Relaxed point defects in Cs2LiPSe4 (Fddd)

Each is one defect in a periodic cell, named by the atoms that it adds and removes. Nearby atoms may have rearranged, and its site needn't be the most stable one. Unless it was free, the lattice is the bulk crystal's, which may come from another functional.

Li in place of one P atom (Cs12Li7P5Se24, charge -4), loosely relaxed in r2SCAN:
48
Lattice="-9.4441 7.0268 0 -9.4441 -7.0268 0 0 7.0268 12.5422" pbc="T T T"
P -12.502 -0.002 0.005
Li -9.445 -0.002 0
Li -9.44 7.022 0.003
Se -11.211 -1.305 1.255
Se -5.129 -1.261 1.294
Se -13.765 1.241 1.313
Se -7.678 1.291 1.26
Se -1.691 1.386 1.529
Se -7.761 5.603 1.514
Cs -7.974 -3.911 1.578
Cs -10.942 3.93 1.573
Cs -4.726 3.513 1.687
Cs -9.429 7.017 4.233
Cs -12.544 -0.129 4.47
Cs -6.317 0.111 4.46
Se -3.384 2.295 4.949
Se -9.152 -2.279 4.973
Se -15.967 2.22 5.027
Se -9.742 2.296 4.963
Se -6.038 4.747 4.976
Se -12.345 4.807 5.035
P -17.281 3.516 6.25
Li -14.162 3.517 6.269
P -11.044 3.509 6.268
Li -7.87 3.514 6.271
P -4.714 3.502 6.263
Li -1.564 3.507 6.277
Se -12.353 2.231 7.516
Se -15.984 4.777 7.526
Se -6.041 2.29 7.578
Se -9.748 4.736 7.565
Se -3.4 4.711 7.594
Se -9.118 9.311 7.555
Cs -6.309 6.91 8.074
Cs -12.545 7.152 8.076
Cs -9.433 0.007 8.308
Cs -4.735 3.5 10.854
Se -7.768 1.404 11.009
Cs -10.932 3.101 10.965
Se -1.692 5.625 10.981
Cs -7.981 10.928 10.957
Se -13.757 5.776 11.237
Se -5.131 8.284 11.238
Se -7.676 5.736 11.278
Se -11.215 8.323 11.288
Li -15.849 7.02 12.534
P -6.387 7.027 12.541
Li -3.047 7.019 12.527

Li in place of one P atom (Cs12Li7P5Se24, charge -3, atomic moments summing to 0.6 μB), relaxed in r2SCAN:
48
Lattice="-9.4441 7.0268 0 -9.4441 -7.0268 0 0 7.0268 12.5422" pbc="T T T"
P -12.509 -0.003 -0.001
Li -9.446 -0.002 0.001
Se -11.218 -1.298 1.25
Se -5.116 -1.256 1.296
Se -13.776 1.234 1.314
Se -7.67 1.28 1.258
Se -1.666 1.393 1.445
Se -7.789 5.609 1.429
Cs -7.964 -3.805 1.618
Cs -10.964 3.829 1.618
Cs -4.726 3.513 1.683
Cs -9.428 7.019 4.235
Cs -12.517 -0.107 4.47
Cs -6.335 0.082 4.465
Se -9.159 -2.288 4.973
Se -15.984 2.231 5.023
Se -9.727 2.306 4.957
Se -3.398 2.286 4.962
Se -12.331 4.807 5.04
Se -6.028 4.751 4.984
P -17.295 3.511 6.264
Li -14.16 3.515 6.267
P -11.028 3.512 6.274
Li -7.867 3.513 6.268
P -4.716 3.503 6.269
Li -1.566 3.508 6.271
Se -12.341 2.22 7.502
Se -15.989 4.786 7.515
Se -6.036 2.276 7.566
Se -9.722 4.734 7.571
Se -3.404 4.728 7.575
Se -9.149 9.303 7.556
Cs -6.329 6.938 8.071
Cs -12.519 7.13 8.076
Cs -9.431 0.005 8.296
Cs -10.952 3.202 10.919
Cs -4.732 3.503 10.856
Cs -7.967 10.82 10.914
Se -7.787 1.405 11.107
Se -1.669 5.622 11.08
Se -13.773 5.778 11.234
Se -5.115 8.282 11.244
Se -7.676 5.741 11.278
Se -11.217 8.326 11.298
Li -15.775 7.02 12.54
P -6.381 7.023 12.538
Li -3.119 7.023 12.533
Li -0.009 7.02 12.537

P in place of one Se atom (Cs12Li6P7Se23, charge -1), loosely relaxed in r2SCAN:
48
Lattice="-9.4441 7.0268 0 -9.4441 -7.0268 0 0 7.0268 12.5422" pbc="T T T"
Li -15.675 0.013 0.022
P -6.277 0.009 0.016
P -12.722 0.101 0.122
Se -11.271 -1.267 1.255
Se -4.955 -1.236 1.283
P -13.956 1.253 1.285
Se -7.599 1.265 1.265
Se -1.316 1.273 1.251
Se -8.164 5.759 1.258
Cs -7.723 -3.635 1.721
Cs -11.076 3.408 1.704
Cs -4.739 3.642 1.72
Cs -12.627 0.039 4.398
Cs -6.299 0.004 4.499
Cs -9.441 7.024 4.491
Se -9.169 -2.294 4.965
Se -15.98 2.238 5.023
Se -9.698 2.263 5.001
Se -3.422 2.267 4.987
Se -12.326 4.771 5.001
Se -6.04 4.768 5.01
P -17.308 3.503 6.26
Li -14.158 3.519 6.279
P -11.012 3.518 6.266
Li -7.866 3.51 6.276
P -4.724 3.513 6.271
Li -1.574 3.511 6.254
Se -6.032 2.258 7.544
Se -16.014 4.757 7.546
Se -9.699 4.765 7.541
Se -3.407 4.751 7.544
Se -9.177 9.298 7.547
Se -12.316 2.283 7.556
Cs -9.476 -0.025 8.013
Cs -6.273 7.024 8.046
Cs -12.587 7.027 8.088
Cs -11.007 3.618 10.839
Cs -7.878 10.551 10.807
Cs -4.693 3.409 10.852
Se -8.164 1.202 11.227
Se -11.271 8.219 11.246
Se -13.896 5.775 11.251
Se -7.564 5.778 11.274
Se -1.345 5.777 11.254
Se -4.986 8.293 11.269
Li -9.479 7.004 12.536
Li -3.149 7.046 12.537
P -0.023 7.014 12.532

P in place of one Li atom (Cs12Li5P7Se24, charge +2), loosely relaxed in r2SCAN:
48
Lattice="-9.4441 7.0268 0 -9.4441 -7.0268 0 0 7.0268 12.5422" pbc="T T T"
P -9.436 -6.961 0.042
Li -15.719 -0.05 0.009
P -6.245 -0.063 0.089
Li -3.117 0.053 0.07
Se -10.746 -1.128 0.517
Se -7.929 1.168 1.049
Se -1.309 1.293 1.337
Se -8.14 5.814 1.309
Se -5.005 -1.045 1.537
Se -13.726 0.849 1.481
Cs -4.802 3.668 1.798
Cs -11.212 3.782 1.855
Cs -7.683 -3.859 2.029
Cs -12.297 -0.247 4.641
Cs -9.477 7.004 4.611
Cs -6.404 0.024 4.696
Se -3.437 2.332 4.934
Se -9.712 2.363 4.879
Se -9.162 -2.372 5.042
Se -6.029 4.836 5.01
Se -12.389 4.833 5.101
Se -15.999 2.1 5.213
P -11.05 3.489 6.243
Li -7.894 3.544 6.22
Li -14.173 3.473 6.324
P -4.741 3.535 6.258
Li -1.579 3.47 6.33
P -17.305 3.451 6.375
Se -12.331 2.098 7.39
Se -6.076 2.268 7.496
Se -9.745 4.657 7.603
Se -3.43 4.702 7.607
Se -15.987 4.759 7.581
Se -9.205 9.308 7.692
Cs -12.451 7.184 7.934
Cs -9.336 0.074 7.989
Cs -6.458 6.857 8.041
Cs -11.193 3.09 10.588
Cs -4.945 3.493 10.666
Cs -7.863 10.791 10.727
Se -13.808 5.877 11.088
Se -5.104 8.159 11.244
Se -8.071 1.289 11.331
Se -1.322 5.911 11.264
Se -11.517 8.768 11.294
Se -7.611 5.449 11.644
P -9.297 7.196 11.892
P -12.583 7.161 12.335

P in place of one Li atom (Cs12Li5P7Se24, charge +1, atomic moments summing to 0.6 μB), loosely relaxed in r2SCAN:
48
Lattice="-9.4441 7.0268 0 -9.4441 -7.0268 0 0 7.0268 12.5422" pbc="T T T"
P -9.228 0.457 0.022
Li -3.06 0.004 0.076
P -6.088 -0.065 0.218
Se -10.868 -0.882 0.857
Se -8.131 5.774 1.219
Se -4.813 -1.454 1.313
Se -13.86 1.095 1.313
Se -1.244 1.273 1.301
Se -7.96 1.207 1.698
Cs -11.104 3.611 1.713
Cs -5.016 3.686 1.822
Cs -7.749 -3.702 1.902
Cs -12.369 -0.19 4.531
Cs -9.465 6.937 4.526
Cs -6.106 -0.248 4.616
Se -9.712 2.309 4.872
Se -3.447 2.384 4.882
Se -12.394 4.705 4.994
Se -9.137 -2.317 5.06
Se -16.013 2.144 5.082
Se -6.047 4.922 5.082
P -11.036 3.454 6.22
Li -7.897 3.534 6.18
P -4.752 3.548 6.24
P -17.321 3.411 6.337
Li -14.163 3.4 6.301
Li -1.588 3.476 6.302
Se -12.301 2.102 7.441
Se -6.08 2.204 7.395
Se -9.751 4.688 7.531
Se -3.441 4.671 7.62
Se -9.234 9.191 7.56
Se -15.993 4.59 7.663
Cs -12.613 7.02 7.906
Cs -9.26 0.084 7.964
Cs -6.219 7.099 8.104
Cs -11.076 3.273 10.671
Cs -5.18 3.538 10.667
Cs -8.072 10.482 10.78
Se -11.724 8.711 10.966
Se -13.772 5.704 11.242
Se -1.295 5.911 11.194
Se -8.041 1.292 11.28
Se -4.969 8.313 11.45
Se -7.716 5.865 11.577
P -12.629 7.259 12.27
P -9.408 0.054 12.511
Li -15.707 6.948 12.479
